Relaxed crystal structures

NiMnSc2O6 (P21/c), relaxed in r2SCAN+U+rVV10:
{"group": "P2_1/c", "cell": {"a": 4.983, "b": 5.342, "c": 8.809, "beta": 123.56}, "sites": [["Ni", "2a", 0, 0, 0], ["Mn", "2d", 0.5, 0, 0.5], ["Sc", "4e", 0.2191, 0.0759, 0.7462], ["O", "4e", 0.1296, 0.1819, 0.4361], ["O", "4e", 0.2508, 0.7016, 0.4251], ["O", "4e", 0.3987, 0.0589, 0.2601]]}

MnScO3 (P21/c), relaxed in r2SCAN+U+rVV10:
{"group": "P2_1/n", "cell": {"a": 5.037, "b": 5.373, "c": 7.705, "beta": 93.95}, "sites": [["Mn", "2a", 0, 0, 0], ["Mn", "2d", 0, 0, 0.5], ["Sc", "4e", 0.4741, 0.0743, 0.7678], ["O", "4e", 0.7024, 0.1805, 0.4048], ["O", "4e", 0.818, 0.6881, 0.4461], ["O", "4e", 0.1497, 0.0723, 0.2295]]}

Mn2O3 (C2/c), relaxed in r2SCAN+U+rVV10:
{"group": "C2/c", "cell": {"a": 8.844, "b": 5.025, "c": 5.831, "beta": 127.66}, "sites": [["Mn", "8f", 0.0946, 0.7525, 0.5471], ["O", "4e", 0, 0.0273, 0.25], ["O", "8f", 0.154, 0.5898, 0.2312]]}

NiMn2O4 (Fdd2), relaxed in r2SCAN+U+rVV10:
{"group": "Fdd2", "cell": {"a": 8.315, "b": 9.361, "c": 7.639}, "sites": [["Ni", "8a", 0, 0, 0], ["Mn", "16b", 0.1161, 0.127, 0.6061], ["O", "16b", 0.0987, 0.1144, 0.3549], ["O", "16b", 0.1152, 0.3806, 0.1059]]}

Mn2O3 (Fdd2), relaxed in r2SCAN+U+rVV10:
{"group": "Fdd2", "cell": {"a": 13.127, "b": 9.882, "c": 3.082}, "sites": [["Mn", "16b", 0.0508, 0.1325, 0], ["O", "16b", 0.1707, 0.022, 0.1663], ["O", "8a", 0, 0, 0.6198]]}

Mn2O3 (P21/c), relaxed in r2SCAN+U+rVV10:
{"group": "P2_1/n", "cell": {"a": 6.961, "b": 4.913, "c": 3.223, "beta": 109.47}, "sites": [["Mn", "4e", 0.1056, 0.2674, 0.3975], ["O", "4e", 0.345, 0.0444, 0.6631], ["O", "2a", 0, 0, 0]]}

MnScO3 (P-1), relaxed in r2SCAN+U+rVV10:
{"group": "P-1", "cell": {"a": 5.417, "b": 5.752, "c": 5.495, "alpha": 53.21, "beta": 57.32, "gamma": 58.05}, "sites": [["Mn", "2i", 0.3445, 0.3548, 0.3489], ["Sc", "2i", 0.1485, 0.1415, 0.1361], ["O", "2i", 0.5515, 0.9116, 0.268], ["O", "2i", 0.271, 0.547, 0.9447], ["O", "2i", 0.9794, 0.2421, 0.5442]]}

Mn2O3 (C2/c), relaxed in r2SCAN+U+rVV10:
{"group": "C2/c", "cell": {"a": 8.3, "b": 5.38, "c": 5.368, "beta": 121}, "sites": [["Mn", "8f", 0.0947, 0.7458, 0.5469], ["O", "4e", 0, 0.0856, 0.25], ["O", "8f", 0.1536, 0.6198, 0.256]]}

Mn2O3 (C2/c), relaxed in r2SCAN+U+rVV10:
{"group": "I2/a", "cell": {"a": 12.127, "b": 4.988, "c": 6.871, "beta": 95.08}, "sites": [["Mn", "8f", 0.1557, 0.7582, 0.0923], ["Mn", "8f", 0.0965, 0.2539, 0.9069], ["O", "8f", 0.1652, 0.9163, 0.3446], ["O", "8f", 0.0887, 0.0695, 0.6552], ["O", "4e", 0.25, 0.0349, 0], ["O", "4a", 0, 0, 0]]}

Mn3ScO6 (P1), relaxed in r2SCAN+U+rVV10:
{"group": "P1", "cell": {"a": 5.407, "b": 5.75, "c": 5.389, "alpha": 53.89, "beta": 56.76, "gamma": 55.81}, "sites": [["Mn", "1a", 0.344, 0.357, 0.349], ["Mn", "1a", 0.66, 0.639, 0.6515], ["Mn", "1a", 0.851, 0.8532, 0.8523], ["Sc", "1a", 0.148, 0.1404, 0.1481], ["O", "1a", 0.5835, 0.912, 0.2475], ["O", "1a", 0.254, 0.5625, 0.9452], ["O", "1a", 0.9845, 0.2438, 0.549], ["O", "1a", 0.4654, 0.0782, 0.7362], ["O", "1a", 0.7252, 0.4434, 0.0591], ["O", "1a", 0.0359, 0.7514, 0.4782]]}
